Relaxed structures from a DFT study of the gas-phase protolysis InCl3 + HCOOH → In(HCOO)Cl2 + HCl

They can include metastable forms and fragments. Learned potentials proposed many of the starting structures.

A free molecule (1 C, 2 Cl, 1 H, 1 In and 2 O atoms, singlet), relaxed in ωB97X-D3(BJ):
7
pbc="F F F"
In -0.456 0.08 1.011
Cl 0.899 -0.288 2.814
Cl -2.679 0.6 1.131
O 0.065 -1.125 -0.733
C 0.574 -0.1 -1.273
H 1.029 -0.18 -2.275
O 0.568 1.014 -0.674

The reactants' complex (1 C, 3 Cl, 2 H, 1 In and 2 O atoms, singlet), relaxed in ωB97X-D3(BJ):
9
pbc="F F F"
In -0.979 -0.451 -1.204
Cl 0.193 -0.842 -3.14
Cl -2.975 0.682 -1.157
Cl -0.769 -2.147 0.43
O 0.364 0.972 -0.158
C 1.005 0.92 0.89
H 1.622 1.778 1.208
O 1.053 -0.075 1.722
H 0.486 -0.836 1.41
